Relaxed structures from a DFT study of the Al vacancy on Al/Li-terminated L12 Al3Li(110)

They can include metastable forms and reference structures, such as a clean host or a free molecule. Learned potentials proposed many of the starting structures, and made any amorphous part.

A slab (Al59Li24), relaxed in r2SCAN with the first 36 atoms held:
83
Lattice="12.0029 0 0 0 11.3165 0 0 0 23" pbc="T T F"
Al 0 0 6.5
Al 4.001 0 6.5
Al 8.002 0 6.5
Li 0 2.829 6.5
Li 4.001 2.829 6.5
Li 8.002 2.829 6.5
Al 0 5.658 6.5
Al 4.001 5.658 6.5
Al 8.002 5.658 6.5
Li 0 8.487 6.5
Li 4.001 8.487 6.5
Li 8.002 8.487 6.5
Al 2.001 1.415 7.915
Al 6.002 1.415 7.915
Al 10.002 1.415 7.915
Al 2.001 4.244 7.915
Al 6.002 4.244 7.915
Al 10.002 4.244 7.915
Al 2.001 7.073 7.915
Al 6.002 7.073 7.915
Al 10.002 7.073 7.915
Al 2.001 9.902 7.915
Al 6.002 9.902 7.915
Al 10.002 9.902 7.915
Li 0 0 9.329
Li 4.001 0 9.329
Li 8.002 0 9.329
Al 0 2.829 9.329
Al 4.001 2.829 9.329
Al 8.002 2.829 9.329
Li 0 5.658 9.329
Li 4.001 5.658 9.329
Li 8.002 5.658 9.329
Al 0 8.487 9.329
Al 4.001 8.487 9.329
Al 8.002 8.487 9.329
Al 1.997 1.417 10.741
Al 6.002 1.416 10.739
Al 10.006 1.417 10.742
Al 1.995 4.219 10.737
Al 6.002 4.227 10.726
Al 10.008 4.219 10.737
Al 1.995 7.097 10.737
Al 6.001 7.089 10.726
Al 10.009 7.097 10.737
Al 1.997 9.899 10.742
Al 6.002 9.9 10.739
Al 10.006 9.899 10.742
Al 4.023 0 12.102
Al 7.98 0 12.102
Li 0 2.793 12.139
Li 4.022 2.829 12.104
Li 7.981 2.829 12.104
Al 0 5.658 12.099
Al 4.004 5.658 12.107
Al 7.999 5.658 12.107
Li 0 8.523 12.139
Li 4.022 8.487 12.104
Li 7.981 8.487 12.104
Al 0 0 12.401
Al 2.07 1.418 13.521
Al 9.934 1.418 13.521
Al 2.069 9.898 13.521
Al 9.934 9.898 13.522
Al 6.002 1.416 13.598
Al 2.02 4.235 13.573
Al 6.002 4.231 13.58
Al 9.983 4.235 13.573
Al 2.02 7.08 13.573
Al 6.002 7.085 13.58
Al 9.983 7.08 13.573
Al 6.002 9.9 13.598
Al 0.001 5.658 14.832
Al 3.985 -0.001 14.878
Al 8.019 0 14.878
Al 4.013 5.658 14.86
Al 7.99 5.658 14.86
Li 0 2.833 15.078
Li 0 8.482 15.079
Li 4.002 2.825 15.221
Li 8.002 2.825 15.221
Li 4.001 8.491 15.22
Li 8.003 8.491 15.221

A slab (Al59Li24), relaxed in r2SCAN with the first 36 atoms held:
83
Lattice="12.0029 0 0 0 11.3165 0 0 0 23" pbc="T T F"
Al 0 0 6.5
Al 4.001 0 6.5
Al 8.002 0 6.5
Li 0 2.829 6.5
Li 4.001 2.829 6.5
Li 8.002 2.829 6.5
Al 0 5.658 6.5
Al 4.001 5.658 6.5
Al 8.002 5.658 6.5
Li 0 8.487 6.5
Li 4.001 8.487 6.5
Li 8.002 8.487 6.5
Al 2.001 1.415 7.915
Al 6.002 1.415 7.915
Al 10.002 1.415 7.915
Al 2.001 4.244 7.915
Al 6.002 4.244 7.915
Al 10.002 4.244 7.915
Al 2.001 7.073 7.915
Al 6.002 7.073 7.915
Al 10.002 7.073 7.915
Al 2.001 9.902 7.915
Al 6.002 9.902 7.915
Al 10.002 9.902 7.915
Li 0 0 9.329
Li 4.001 0 9.329
Li 8.002 0 9.329
Al 0 2.829 9.329
Al 4.001 2.829 9.329
Al 8.002 2.829 9.329
Li 0 5.658 9.329
Li 4.001 5.658 9.329
Li 8.002 5.658 9.329
Al 0 8.487 9.329
Al 4.001 8.487 9.329
Al 8.002 8.487 9.329
Al 2.005 1.424 10.724
Al 6.002 1.416 10.745
Al 9.998 1.424 10.724
Al 1.993 4.22 10.735
Al 6.002 4.226 10.729
Al 10.01 4.219 10.735
Al 1.999 7.096 10.725
Al 6.001 7.096 10.734
Al 10.004 7.096 10.725
Al 1.994 9.893 10.754
Al 6.001 9.897 10.754
Al 10.01 9.893 10.754
Li 4.025 2.837 12.109
Li 7.978 2.837 12.108
Al 0 5.65 12.098
Al 3.999 5.662 12.11
Al 8.004 5.662 12.11
Li 0 8.501 12.141
Li 3.999 8.495 12.127
Li 8.004 8.496 12.127
Al 4.01 11.312 12.121
Al 7.993 11.312 12.121
Li 0.001 2.81 12.185
Al 0 0.025 12.258
Al 2.083 1.44 13.493
Al 9.92 1.441 13.492
Al 6.002 1.411 13.61
Al 2.018 4.218 13.584
Al 6.002 4.233 13.587
Al 9.986 4.218 13.584
Al 2.011 7.064 13.56
Al 6.002 7.091 13.584
Al 9.992 7.064 13.559
Al 2.001 9.9 13.586
Al 6.001 9.904 13.618
Al 10.003 9.901 13.585
Al 0 5.599 14.823
Al 8.044 0 14.893
Al 4.005 5.656 14.858
Al 7.998 5.656 14.857
Al 3.959 11.315 14.893
Li 0 0.218 15
Li -0.001 8.357 15.115
Li 3.987 2.825 15.239
Li 8.017 2.826 15.239
Li 3.973 8.485 15.228
Li 8.03 8.486 15.228
